Relaxed structures: Mo0.75W0.25Te2 on In2Se3-oct

In the stack, the two sheets are strained by up to about 3% to share a cell.

The stack (In26Mo12Se39Te32W4), relaxed in r2SCAN+rVV10:
113
Lattice="14.3574 0 0 -7.1787 12.4339 0 0 0 27.9757" pbc="T T F"
Se 0 0 6.965
Se 10.491 0.957 6.969
Se 6.626 1.914 6.968
Se 2.761 2.869 6.968
Se -1.103 3.826 6.967
Se 9.386 4.781 6.967
Se 5.523 5.738 6.967
Se 1.655 6.696 6.968
Se -2.207 7.653 6.968
Se 8.284 8.608 6.97
Se 4.417 9.566 6.969
Se 0.552 10.519 6.969
Se -3.313 11.476 6.969
In 8.282 0.319 8.235
In 4.417 1.274 8.233
In 0.552 2.231 8.233
In 11.045 3.19 8.233
In 7.178 4.145 8.234
In 3.312 5.102 8.234
In -0.552 6.056 8.234
In 9.941 7.013 8.234
In 6.073 7.971 8.233
In 2.21 8.927 8.234
In -1.657 9.884 8.234
In -5.524 10.84 8.233
In 4.972 11.798 8.233
Se 8.283 0.319 10.747
Se 4.415 1.272 10.744
Se 0.553 2.233 10.745
Se 11.047 3.188 10.744
Se 7.178 4.144 10.741
Se 3.313 5.1 10.745
Se -0.549 6.058 10.746
Se 9.941 7.014 10.744
Se 6.073 7.974 10.743
Se 2.207 8.93 10.746
Se -1.657 9.881 10.747
Se -5.521 10.838 10.744
Se 4.968 11.798 10.745
In 2.205 0.638 12.441
In 12.704 1.589 12.441
In 8.834 2.543 12.429
In 4.963 3.505 12.427
In 1.102 4.466 12.44
In -2.755 5.418 12.436
In 7.733 6.377 12.422
In 3.86 7.34 12.434
In 0.001 8.291 12.439
In -3.859 9.247 12.437
In 6.631 10.21 12.436
In 2.758 11.159 12.44
In -1.106 12.11 12.44
Se 0.006 0.001 13.794
Se 10.488 0.947 13.784
Se 6.614 1.912 13.77
Se 2.752 2.879 13.783
Se -1.108 3.818 13.788
Se 9.386 4.769 13.762
Se 5.521 5.748 13.759
Se 1.653 6.704 13.783
Se -2.203 7.646 13.782
Se 8.297 8.608 13.768
Se 4.427 9.572 13.779
Se 0.551 10.52 13.788
Se -3.312 11.481 13.786
Te 0.313 2.242 17.387
Te 3.909 2.236 17.399
Te 7.501 2.248 17.411
Te 11.082 2.253 17.396
Te 2.109 5.341 17.394
Te 5.698 5.343 17.424
Te -1.486 5.359 17.394
Te 9.282 5.362 17.418
Te 3.895 8.448 17.402
Te -3.288 8.466 17.399
Te 0.308 8.457 17.389
Te 7.475 8.456 17.414
Te -5.08 11.567 17.391
Te -1.48 11.57 17.388
Te 2.109 11.569 17.391
Te 5.688 11.567 17.388
Mo 0.303 0.168 19.171
Mo 3.904 0.163 19.173
Mo 7.489 0.166 19.176
Mo 11.082 0.171 19.173
W -1.48 3.282 19.172
Mo 2.107 3.276 19.175
W 5.697 3.271 19.189
Mo 9.29 3.287 19.187
Mo -3.28 6.392 19.183
Mo 0.316 6.385 19.172
Mo 3.893 6.38 19.185
Mo 7.49 6.387 19.196
W -5.08 9.498 19.179
Mo -1.485 9.501 19.171
W 2.101 9.495 19.172
Mo 5.685 9.501 19.181
Te 0.311 2.24 20.951
Te 3.897 2.235 20.957
Te 7.494 2.237 20.962
Te 11.084 2.242 20.956
Te 2.101 5.346 20.959
Te 5.691 5.348 20.967
Te -1.481 5.352 20.954
Te 9.288 5.353 20.969
Te -3.278 8.465 20.956
Te 0.308 8.459 20.951
Te 3.894 8.459 20.958
Te 7.484 8.465 20.963
Te -5.076 11.57 20.953
Te -1.483 11.566 20.955
Te 2.106 11.567 20.952
Te 5.692 11.571 20.956
